Relaxed structures: P6/mmm MgB2(10-10) on I4/mcm W5Si3(110)

6 cells of MgB2(10-10) on 2 of W5Si3(110), with [0001] along [1-1-1]; the film is strained by +3.9% and +0.1% in the plane and −0.4% along its normal. The learned potential PET-MAD placed the film on the substrate, for up to three pairs of terminations. DFT then relaxed up to 6 Å on each side of the interface, with the rest of the substrate held and the rest of the film rigid, and the same atoms of each slab alone.

The strained slab of P6/mmm MgB2(10-10) alone (60 B and 30 Mg atoms), relaxed in r2SCAN+rVV10:
90
Lattice="-2.4627 6.785 0 -9.8506 0 0 0 0 25.6" pbc="T T F"
B -3.593 0.465 6.82
B -0.72 1.596 6.82
B -7.697 2.727 6.82
B -4.824 3.857 6.82
B -1.951 4.988 6.82
B -8.928 6.119 6.82
B -2.156 1.03 7.258
B -9.134 2.161 7.258
B -6.261 3.292 7.258
B -3.387 4.423 7.258
B -10.365 5.553 7.258
B -7.492 6.684 7.258
Mg -7.081 1.03 8.277
Mg -4.208 2.161 8.277
Mg -1.335 3.292 8.277
Mg -8.313 4.423 8.277
Mg -5.439 5.554 8.277
Mg -2.566 6.684 8.277
B -2.155 1.031 9.15
B -9.133 2.161 9.15
B -6.26 3.292 9.15
B -3.387 4.423 9.15
B -10.364 5.554 9.15
B -7.491 6.685 9.15
B -3.592 0.465 9.998
B -0.719 1.596 9.998
B -7.696 2.727 9.998
B -4.823 3.858 9.998
B -1.95 4.989 9.998
B -8.928 6.119 9.998
Mg -8.517 0.465 10.914
Mg -5.644 1.596 10.914
Mg -2.771 2.727 10.914
Mg -9.749 3.858 10.914
Mg -6.876 4.988 10.914
Mg -4.002 6.119 10.914
B -3.592 0.465 11.782
B -0.719 1.596 11.782
B -7.697 2.727 11.782
B -4.824 3.858 11.782
B -1.95 4.988 11.782
B -8.928 6.119 11.782
B -2.156 1.031 12.664
B -9.133 2.161 12.664
B -6.26 3.292 12.664
B -3.387 4.423 12.664
B -10.365 5.554 12.664
B -7.491 6.685 12.664
Mg -7.081 1.031 13.546
Mg -4.208 2.161 13.546
Mg -1.335 3.292 13.546
Mg -8.312 4.423 13.546
Mg -5.439 5.554 13.546
Mg -2.566 6.685 13.546
B -2.159 1.031 14.432
B -9.136 2.162 14.432
B -6.263 3.293 14.432
B -3.39 4.423 14.432
B -10.368 5.554 14.432
B -7.494 6.685 14.432
B -3.595 0.465 15.28
B -0.722 1.596 15.28
B -7.7 2.727 15.28
B -4.827 3.858 15.28
B -1.953 4.989 15.28
B -8.931 6.12 15.28
Mg -8.519 0.464 16.128
Mg -5.646 1.594 16.128
Mg -2.773 2.725 16.128
Mg -9.75 3.856 16.128
Mg -6.877 4.987 16.128
Mg -4.004 6.118 16.128
B -3.596 0.462 17.085
B -0.723 1.593 17.085
B -7.7 2.724 17.085
B -4.827 3.855 17.085
B -1.954 4.986 17.085
B -8.932 6.116 17.085
B -2.156 1.025 17.831
B -9.134 2.156 17.831
B -6.261 3.287 17.831
B -3.388 4.417 17.831
B -10.365 5.548 17.831
B -7.492 6.679 17.831
Mg -7.087 1.027 18.749
Mg -4.214 2.158 18.749
Mg -1.341 3.289 18.749
Mg -8.318 4.42 18.749
Mg -5.445 5.55 18.749
Mg -2.572 6.681 18.749

The interface (60 B, 30 Mg, 24 Si and 40 W atoms), relaxed in r2SCAN+rVV10:
154
Lattice="-2.4627 6.785 0 -9.8506 0 0 0 0 40.32" pbc="T T F"
Si -8.618 0.001 7.052
Si -3.693 0.001 7.052
Si -7.383 3.392 7.998
Si -2.458 3.392 7.998
W -9.821 2.014 8.106
W -4.895 2.014 8.106
W -9.886 4.77 8.108
W -4.96 4.77 8.108
W -7.292 1.022 8.99
W -2.366 1.022 8.99
W -7.48 5.763 8.991
W -2.555 5.763 8.991
Si -9.831 1.097 10.401
Si -4.906 1.097 10.401
W -11.085 3.404 10.417
W -8.612 3.382 10.413
W -6.16 3.404 10.417
W -3.686 3.382 10.413
Si -9.866 5.69 10.401
Si -4.94 5.69 10.401
W -7.388 1.002 11.743
W -2.463 1.002 11.743
W -7.385 5.783 11.743
W -2.46 5.783 11.743
Si -7.388 3.393 12.664
Si -2.463 3.393 12.664
W -9.851 2.029 12.776
W -4.925 2.029 12.776
W -9.851 4.756 12.776
W -4.925 4.756 12.776
Si -8.619 0 13.78
Si -6.157 0 13.78
Si -3.694 0 13.78
Si -1.231 0 13.78
W -7.388 2.029 14.784
W -2.463 2.029 14.784
W -7.388 4.756 14.784
W -2.463 4.756 14.784
Si -9.85 3.392 14.895
Si -4.925 3.393 14.912
W -9.866 1.007 15.761
W -4.904 1.013 15.839
W -9.834 5.777 15.761
W -4.946 5.772 15.839
Si -7.342 1.095 17.151
Si -2.465 1.103 17.201
W -8.617 3.391 17.159
W -6.152 3.384 17.207
W -3.697 3.4 17.207
W -1.231 3.393 17.157
Si -7.381 5.681 17.2
Si -2.508 5.689 17.152
W -9.789 1.05 18.442
W -9.91 5.732 18.442
W -4.894 1.018 18.611
W -4.954 5.767 18.615
W -7.465 2.065 19.52
Si -9.849 3.391 19.541
W -2.381 4.716 19.52
W -2.498 1.994 19.562
W -7.35 4.789 19.561
Si -4.924 3.392 19.678
Si -6.583 0.008 20.395
Si -3.262 6.773 20.396
B -9.343 1.768 20.92
B -10.354 5.013 20.92
B -6.429 3.148 21.126
B -3.417 3.631 21.126
B -2.463 0.541 21.205
B -7.387 6.234 21.211
B -7.771 2.232 21.824
B -2.076 4.548 21.824
B -0.831 1.222 21.958
B -4.923 3.389 21.962
B -9.015 5.557 21.958
B -6.155 6.78 22.132
Mg -5.716 1.156 22.811
Mg -9.849 3.389 22.757
Mg -4.13 5.623 22.81
Mg -11.08 6.782 22.788
Mg -2.892 2.221 22.866
Mg -6.955 4.556 22.868
B -7.792 2.225 23.608
B -2.054 4.553 23.608
B -0.834 1.151 23.706
B -4.923 3.389 23.71
B -9.012 5.626 23.707
B -6.154 6.781 23.802
B -9.238 1.697 24.538
B -10.458 5.082 24.538
B -2.244 0.564 24.612
B -6.363 2.826 24.557
B -3.483 3.951 24.557
B -7.601 6.214 24.612
Mg -7.183 0.565 25.454
Mg -4.312 1.701 25.483
Mg -1.431 2.835 25.456
Mg -8.414 3.942 25.456
Mg -5.533 5.076 25.483
Mg -2.663 6.212 25.454
B -2.255 0.561 26.336
B -9.232 1.692 26.336
B -6.359 2.823 26.336
B -3.486 3.954 26.336
B -10.464 5.085 26.336
B -7.59 6.215 26.336
B -0.818 1.127 27.218
B -7.796 2.257 27.218
B -4.923 3.388 27.218
B -2.05 4.519 27.218
B -9.027 5.65 27.218
B -6.154 6.781 27.218
Mg -5.743 1.127 28.101
Mg -2.87 2.257 28.101
Mg -9.848 3.388 28.101
Mg -6.975 4.519 28.101
Mg -4.102 5.65 28.101
Mg -11.079 6.781 28.101
B -0.821 1.127 28.986
B -7.799 2.258 28.986
B -4.926 3.389 28.986
B -2.053 4.52 28.986
B -9.03 5.65 28.986
B -6.157 6.781 28.986
B -2.258 0.562 29.834
B -9.235 1.692 29.834
B -6.362 2.823 29.834
B -3.489 3.954 29.834
B -10.467 5.085 29.834
B -7.593 6.216 29.834
Mg -7.181 0.56 30.682
Mg -4.308 1.69 30.682
Mg -1.435 2.821 30.682
Mg -8.413 3.952 30.682
Mg -5.54 5.083 30.682
Mg -2.667 6.214 30.682
B -2.259 0.558 31.639
B -9.236 1.689 31.639
B -6.363 2.82 31.639
B -3.49 3.951 31.639
B -10.467 5.082 31.639
B -7.594 6.212 31.639
B -0.819 1.121 32.385
B -7.796 2.252 32.385
B -4.923 3.383 32.385
B -2.05 4.513 32.385
B -9.028 5.644 32.385
B -6.155 6.775 32.385
Mg -5.749 1.123 33.304
Mg -2.876 2.254 33.304
Mg -9.854 3.385 33.304
Mg -6.98 4.516 33.304
Mg -4.107 5.647 33.304
Mg -11.085 6.777 33.304
